Relaxed structures: Al0.9375Ga0.0625As0.8125P0.1875/GaAs on GaAs(001)

Each layer is strained to the substrate's lattice, and an alloy is one quasirandom cell.

A superlattice of the two layers (Al23As43Ga25P5), relaxed in r2SCAN:
96
Lattice="7.9917 0 0 0 7.9917 0 0 0 33.7552" pbc="T T T"
Al 4.039 -0.001 0.723
Al 0.001 4.007 0.708
Al 3.994 3.996 0.691
Al 7.947 7.98 0.74
As 2.006 4.008 2.123
As 5.985 4.006 2.106
As 2.007 7.982 2.102
P 5.983 7.981 2.105
Al 1.999 1.988 3.508
Al 5.99 1.957 3.458
Al 2.043 6.007 3.548
Al 5.949 6.034 3.498
As 4.011 1.981 4.896
As 7.974 1.981 4.894
P 4.012 6.013 4.898
As 7.976 6.011 4.891
Ga 4.006 4.039 6.253
Al 7.983 3.999 6.279
Al 4.038 7.951 6.297
Al 7.948 7.989 6.33
As 2.002 4.003 7.686
As 5.99 4.002 7.69
As 2.005 7.986 7.681
P 5.985 7.985 7.683
Al 2.006 1.988 9.096
Al 5.986 1.953 9.05
Al 1.999 6.005 9.106
Al 5.992 6.039 9.059
As 4.012 1.981 10.496
As 7.975 1.983 10.496
As 4.012 6.011 10.497
As 7.975 6.01 10.495
Al 4.038 0 11.937
Al 4.009 3.995 11.885
Al 7.978 4.003 11.894
Al 7.948 7.985 11.944
As 2.004 4.006 13.295
As 5.988 4.004 13.318
As 2.003 7.982 13.311
P 5.987 7.983 13.315
Al 1.999 2 14.699
Al 5.992 1.954 14.669
Al 2.045 5.993 14.739
Al 5.948 6.037 14.709
As 4.003 1.992 16.091
As 7.984 1.991 16.094
P 4.004 6.001 16.091
As 7.985 6.001 16.087
Ga 4.006 4.038 17.463
Ga 7.982 4.001 17.499
Ga 3.995 7.949 17.475
Ga 0.001 7.987 17.515
As 2.007 4.006 18.889
As 5.985 4.005 18.908
As 2.008 7.982 18.908
As 5.984 7.983 18.909
Ga 2.009 2.002 20.306
Ga 5.983 1.998 20.312
Ga 1.999 5.99 20.324
Ga 5.993 5.994 20.33
As 0.002 1.999 21.717
As 3.995 1.999 21.736
As 0.001 5.992 21.737
As 3.995 5.992 21.74
Ga 0.001 0.004 23.144
Ga 3.995 0.001 23.15
Ga 0 3.992 23.145
Ga 3.996 3.995 23.151
As 1.997 0.001 24.562
As 5.995 0.001 24.562
As 1.997 3.994 24.562
As 5.995 3.994 24.562
Ga 1.998 1.998 25.977
Ga 5.994 1.998 25.978
Ga 1.997 5.993 25.975
Ga 5.995 5.993 25.976
As 0.001 1.999 27.392
As 3.995 1.999 27.392
As 0.001 5.992 27.391
As 3.995 5.992 27.392
Ga 0 0 28.803
Ga 3.996 0.001 28.806
Ga 0.004 3.995 28.81
Ga 3.992 3.994 28.812
As 1.996 0.001 30.218
As 5.996 0.001 30.218
As 1.996 3.994 30.236
As 5.996 3.994 30.218
Ga 1.993 1.988 31.648
Ga 5.998 1.998 31.636
Ga 1.997 6.004 31.642
Ga 5.994 5.993 31.629
As 4.002 1.99 33.054
As 7.985 1.989 33.075
As 4.003 6.002 33.051
As 7.985 6.002 33.055
